Relaxed structures: Fm-3m VH2(110) on F-43m YPtSb(110)

8 cells of VH2(110) on 3 of YPtSb(110), with [001] along [1-1-2]; the film is strained by −3.9% and −3.9% in the plane and +2.5% along its normal. The learned potential PET-MAD placed the film on the substrate, for up to three pairs of terminations. DFT then relaxed up to 6 Å on each side of the interface, with the rest of the substrate held and the rest of the film rigid, and the same atoms of each slab alone.

The interface (112 H, 30 Pt, 30 Sb, 56 V and 30 Y atoms), relaxed in r2SCAN+rVV10:
258
Lattice="4.6425 6.5655 0 -9.285 6.5655 0 0 0 46.08" pbc="T T F"
Sb -6.965 6.561 6.77
Sb -2.322 6.561 6.77
Sb 2.32 6.561 6.77
Y -2.319 3.272 6.871
Y -6.962 9.838 6.871
Y -2.319 9.838 6.871
Pt -4.64 4.957 7.066
Pt 0.002 4.957 7.066
Pt -4.64 11.523 7.066
Y 0 0.022 9.195
Pt -2.324 1.679 9.175
Sb -0.001 3.266 9.2
Y -4.642 6.588 9.195
Y 0 6.588 9.195
Pt -6.966 8.244 9.175
Pt -2.324 8.244 9.175
Sb -4.643 9.832 9.2
Sb -0.001 9.832 9.2
Y -2.321 3.283 11.512
Y 2.321 3.283 11.512
Pt -4.643 4.924 11.512
Pt 0 4.924 11.512
Sb -6.964 6.566 11.512
Sb -2.321 6.566 11.512
Sb 2.321 6.565 11.512
Y -2.321 9.848 11.512
Pt -4.643 11.49 11.512
Y 0 0 13.834
Pt -2.321 1.641 13.834
Sb -4.643 3.283 13.834
Sb 0 3.283 13.834
Y -4.643 6.566 13.834
Y 0 6.566 13.834
Pt -6.964 8.207 13.834
Pt -2.321 8.207 13.834
Sb -4.643 9.848 13.834
Y -2.321 3.283 16.155
Y 2.321 3.283 16.155
Pt -4.643 4.924 16.155
Pt 0 4.924 16.155
Sb -6.964 6.566 16.155
Sb -2.321 6.566 16.155
Sb 2.321 6.565 16.155
Y -2.321 9.848 16.155
Pt -4.643 11.49 16.155
Y 0 0 18.476
Pt -2.321 1.641 18.476
Sb -4.643 3.283 18.476
Sb 0 3.283 18.476
Y -4.643 6.566 18.476
Y 0 6.566 18.476
Pt -6.964 8.207 18.476
Pt -2.321 8.207 18.476
Sb -4.643 9.848 18.476
Y -2.321 3.283 20.797
Y 2.321 3.283 20.797
Pt -4.643 4.924 20.797
Pt 0 4.924 20.797
Sb -6.964 6.566 20.797
Sb -2.321 6.566 20.797
Sb 2.321 6.565 20.797
Y -2.321 9.848 20.797
Pt -4.643 11.49 20.797
Y 0 0 23.119
Pt -2.321 1.641 23.119
Sb -4.643 3.283 23.119
Sb 0 3.283 23.119
Y -4.643 6.566 23.119
Y 0 6.566 23.119
Pt -6.964 8.207 23.119
Pt -2.321 8.207 23.119
Sb -4.643 9.848 23.119
Y 2.292 3.245 25.422
Pt 0.003 4.93 25.389
Pt -4.646 4.958 25.437
Sb 2.342 6.605 25.433
Y -2.325 9.836 25.426
Pt -4.656 11.479 25.387
Y -2.301 3.313 25.474
Sb -6.987 6.545 25.481
Sb -2.332 6.576 25.458
Sb -4.671 9.632 27.575
Y 0.099 6.601 27.661
Pt -7.008 8.034 27.745
Sb -0.134 9.868 27.682
Pt -2.357 1.77 27.791
Sb 0.24 3.356 27.841
Y 4.449 6.346 27.844
Pt -2.317 8.098 27.791
Y -4.663 6.464 27.94
H 3.005 5.032 29.744
H -5.899 6.435 29.795
H 1.871 8.086 29.84
H -3.924 4.972 29.927
H -3.033 6.639 29.907
H 0.53 6.615 29.925
H -2.803 11.555 29.853
H -0.24 0.185 29.975
H -1.613 3.496 30.009
H -0.664 5.004 30.037
H -5.057 8.181 29.99
V -5.743 9.846 30.019
V -0.997 1.867 30.11
V -3.349 3.23 30.077
H 1.786 3.289 30.087
V 1.132 4.906 30.126
V -7.58 6.778 30.134
V -3.288 8.408 30.146
H -1.539 8.405 30.051
H -0.463 9.643 30.139
H -3.959 10.077 30.057
H 0.808 1.805 30.172
V -5.667 4.739 30.173
V -1.299 6.684 30.311
H 1.863 5.723 31.536
V -3.382 5.794 31.504
V 3.631 5.82 31.461
V 1.309 7.381 31.523
H 3.08 7.488 31.536
H -5.161 10.704 31.521
H -3.863 12.484 31.507
H -2.86 4.095 31.572
V -1.096 4.117 31.617
H 0.665 4.196 31.647
H -5.137 5.692 31.57
V -5.645 7.399 31.55
H -3.884 7.493 31.584
H -6.202 9.097 31.592
H 0.74 9.053 31.602
V -3.387 10.794 31.579
H -0.445 2.494 31.669
V 1.314 2.557 31.678
H -1.654 5.763 31.718
H -0.449 7.38 31.665
H -7.39 7.474 31.719
V -1.038 9.027 31.678
H -2.807 9.118 31.689
H -1.634 10.695 31.684
V -1.035 1.668 33.135
V -3.357 3.301 33.133
H -1.598 3.341 33.147
H -0.477 4.916 33.136
V -5.663 4.957 33.147
H -3.89 4.995 33.101
V 1.295 4.977 33.139
H 3.071 5.051 33.058
V -8 6.609 33.141
H -6.215 6.642 33.118
H -2.832 6.566 33.11
H 4.157 6.55 33.067
H 0.734 6.65 33.101
H -5.147 8.23 33.111
H 1.839 8.176 33.089
V -5.663 9.927 33.101
H -3.9 9.959 33.105
H -2.792 11.509 33.135
H 0.726 1.721 33.151
H 1.866 3.323 33.174
V -1.039 6.597 33.169
V -3.377 8.265 33.153
H -1.619 8.264 33.182
H -0.469 9.849 33.157
H -0.477 2.474 34.653
V 1.285 2.504 34.653
H -2.798 4.115 34.653
V -1.036 4.145 34.653
H 0.727 4.176 34.653
H -5.12 5.756 34.653
V -3.357 5.787 34.653
H -1.594 5.817 34.653
H 1.844 5.756 34.653
V 3.606 5.787 34.653
H -7.441 7.398 34.653
V -5.679 7.428 34.653
H -0.477 7.398 34.653
V 1.285 7.428 34.653
H -3.916 7.458 34.653
H 3.048 7.458 34.653
H -2.798 9.039 34.653
H -6.237 9.1 34.653
V -1.036 9.069 34.653
H 0.727 9.1 34.653
H -5.12 10.681 34.653
V -3.357 10.711 34.653
H -1.594 10.741 34.653
H -3.916 12.382 34.653
V -1.036 1.684 36.135
V -3.358 3.325 36.135
V -5.679 4.967 36.135
V 1.285 4.967 36.135
V -8 6.608 36.135
V -1.036 6.608 36.135
V -3.358 8.249 36.135
V -5.679 9.891 36.135
H 0.738 1.727 36.185
H 1.835 3.279 36.183
H -1.584 3.368 36.185
H -0.487 4.92 36.183
H -3.905 5.01 36.185
H 3.059 5.01 36.185
H -2.808 6.561 36.183
H 4.156 6.561 36.183
H -6.226 6.651 36.185
H 0.738 6.651 36.185
H -5.129 8.203 36.183
H 1.835 8.203 36.183
H -1.584 8.292 36.185
H -0.487 9.844 36.183
H -3.905 9.934 36.185
H -2.808 11.486 36.183
H -0.455 2.502 37.625
H -2.776 4.144 37.625
H 0.703 4.141 37.621
H -5.097 5.785 37.625
H -1.618 5.783 37.621
H 1.866 5.785 37.625
H -7.419 7.427 37.625
H -3.94 7.424 37.621
H -0.455 7.427 37.625
H 3.024 7.424 37.621
H -6.261 9.066 37.621
H -2.776 9.068 37.625
H 0.703 9.066 37.621
H -5.097 10.709 37.625
H -1.618 10.707 37.621
H -3.94 12.348 37.621
V 1.285 2.503 37.768
V -1.036 4.144 37.768
V -3.358 5.785 37.768
V 3.606 5.785 37.768
V -5.679 7.427 37.768
V 1.285 7.427 37.768
V -1.036 9.068 37.768
V -3.358 10.709 37.768
V -1.043 1.678 38.976
V -3.364 3.319 38.976
V -5.685 4.961 38.976
V 1.279 4.961 38.976
V -8.007 6.602 38.976
V -1.043 6.602 38.976
V -3.364 8.243 38.976
V -5.685 9.885 38.976
H 0.718 1.7 39.346
H -1.603 3.341 39.346
H -3.924 4.983 39.346
H 3.039 4.983 39.346
H -6.246 6.624 39.346
H 0.718 6.624 39.346
H -1.603 8.265 39.346
H -3.924 9.907 39.346
H 1.846 3.295 39.352
H -0.475 4.937 39.352
H -2.797 6.578 39.352
H 4.167 6.578 39.352
H -5.118 8.219 39.352
H 1.846 8.219 39.352
H -0.476 9.861 39.352
H -2.797 11.502 39.352

The strained slab of Fm-3m VH2(110) alone (112 H and 56 V atoms), relaxed in r2SCAN+rVV10:
168
Lattice="4.6425 6.5655 0 -9.285 6.5655 0 0 0 23.04" pbc="T T F"
H 1.004 1.774 6.774
H -1.317 3.415 6.773
H 2.07 3.425 6.769
H -3.639 5.057 6.774
H -0.25 5.065 6.767
H 3.258 5.105 6.774
H -5.959 6.698 6.774
H -2.571 6.707 6.769
H 0.938 6.746 6.772
H 4.459 6.66 6.769
H -4.893 8.348 6.769
H 2.138 8.302 6.768
H -1.383 8.386 6.775
H -0.184 9.943 6.768
H -3.706 10.028 6.774
H -2.505 11.584 6.768
V -0.752 1.755 7.172
V -3.072 3.397 7.172
V -5.394 5.038 7.172
V 1.504 5.085 7.173
V -7.715 6.679 7.172
V -0.815 6.724 7.172
V -3.138 8.367 7.173
V -5.46 10.008 7.173
V 1.54 2.601 8.388
V -0.781 4.242 8.389
V -3.102 5.883 8.389
V 3.861 5.884 8.388
V -5.423 7.525 8.389
V 1.539 7.525 8.388
V -0.782 9.167 8.388
V -3.104 10.808 8.388
H -1.355 0.965 8.539
H -3.675 2.607 8.538
H -0.204 2.59 8.536
H -5.997 4.248 8.539
H -2.525 4.231 8.536
H 0.962 4.252 8.539
H -8.318 5.889 8.539
H -4.846 5.873 8.536
H -1.359 5.893 8.539
H 2.11 5.878 8.537
H -7.168 7.514 8.536
H -3.68 7.534 8.539
H -0.211 7.519 8.536
H -6.002 9.175 8.54
H -2.532 9.16 8.537
H -4.854 10.802 8.537
V -0.772 1.774 10.029
H 1.006 1.829 9.981
V -3.093 3.415 10.029
H 2.074 3.373 9.981
H -1.315 3.471 9.981
H -0.247 5.014 9.981
V -5.414 5.057 10.029
H -3.636 5.112 9.981
V 1.53 5.07 10.03
H 3.312 5.123 9.981
H 4.411 6.645 9.981
V -7.735 6.698 10.029
H -2.568 6.655 9.981
V -0.791 6.712 10.029
H -5.958 6.754 9.981
H 0.99 6.765 9.981
H -4.89 8.297 9.981
H 2.089 8.286 9.981
V -3.112 8.353 10.03
H -1.331 8.406 9.981
H -0.232 9.928 9.981
V -5.434 9.995 10.03
H -3.652 10.048 9.981
H -2.553 11.569 9.981
H -1.339 0.99 11.538
H -3.661 2.631 11.538
H -0.222 2.571 11.537
V 1.54 2.601 11.537
H -2.543 4.212 11.537
V -0.781 4.243 11.537
H -5.982 4.273 11.538
H 0.982 4.273 11.538
H -8.303 5.914 11.538
H -4.865 5.854 11.537
V -3.103 5.884 11.537
H -1.339 5.914 11.538
H 2.099 5.854 11.537
V 3.861 5.884 11.537
H -7.186 7.495 11.537
V -5.424 7.525 11.537
H -0.222 7.495 11.537
V 1.54 7.525 11.537
H -3.661 7.555 11.538
H -2.543 9.136 11.537
H -5.982 9.197 11.538
V -0.781 9.167 11.537
H -4.865 10.778 11.537
V -3.103 10.808 11.537
V -0.781 1.781 13.02
V -3.103 3.422 13.02
V -5.424 5.064 13.02
V 1.54 5.064 13.02
V -7.745 6.705 13.02
V -0.782 6.705 13.02
V -3.103 8.347 13.02
V -5.424 9.988 13.02
H 0.993 1.824 13.07
H 2.089 3.376 13.068
H -1.329 3.465 13.07
H -0.232 5.017 13.068
H -3.65 5.107 13.07
H 3.314 5.107 13.07
H -5.971 6.748 13.07
H -2.553 6.659 13.068
H 0.993 6.748 13.07
H 4.411 6.659 13.068
H -4.874 8.3 13.068
H 2.089 8.3 13.068
H -1.329 8.389 13.07
H -0.232 9.941 13.068
H -3.65 10.031 13.07
H -2.553 11.583 13.068
H -0.2 2.6 14.509
H -2.521 4.241 14.509
H 0.958 4.239 14.506
H -4.843 5.883 14.509
H -1.363 5.88 14.506
H 2.121 5.883 14.509
H -7.164 7.524 14.509
H -3.685 7.521 14.506
H -0.2 7.524 14.509
H 3.279 7.521 14.506
H -6.006 9.163 14.506
H -2.521 9.165 14.509
H 0.958 9.163 14.506
H -4.843 10.807 14.509
H -1.363 10.804 14.506
H -3.685 12.445 14.506
V 1.54 2.6 14.653
V -0.782 4.241 14.653
V -3.103 5.883 14.653
V 3.861 5.882 14.653
V -5.424 7.524 14.653
V 1.54 7.524 14.653
V -0.782 9.165 14.653
V -3.103 10.807 14.653
V -0.788 1.775 15.861
V -3.109 3.416 15.861
V -5.43 5.058 15.861
V 1.534 5.058 15.861
V -7.752 6.699 15.861
V -0.788 6.699 15.861
V -3.109 8.341 15.861
V -5.43 9.982 15.861
H 0.973 1.797 16.231
H -1.348 3.438 16.231
H 2.101 3.392 16.237
H -0.221 5.034 16.237
H -3.669 5.08 16.231
H 3.294 5.08 16.231
H -5.991 6.721 16.231
H -2.542 6.675 16.237
H 0.973 6.721 16.231
H 4.422 6.675 16.237
H -4.863 8.316 16.237
H 2.101 8.316 16.237
H -1.348 8.363 16.231
H -3.67 10.004 16.231
H -0.221 9.958 16.237
H -2.542 11.599 16.237
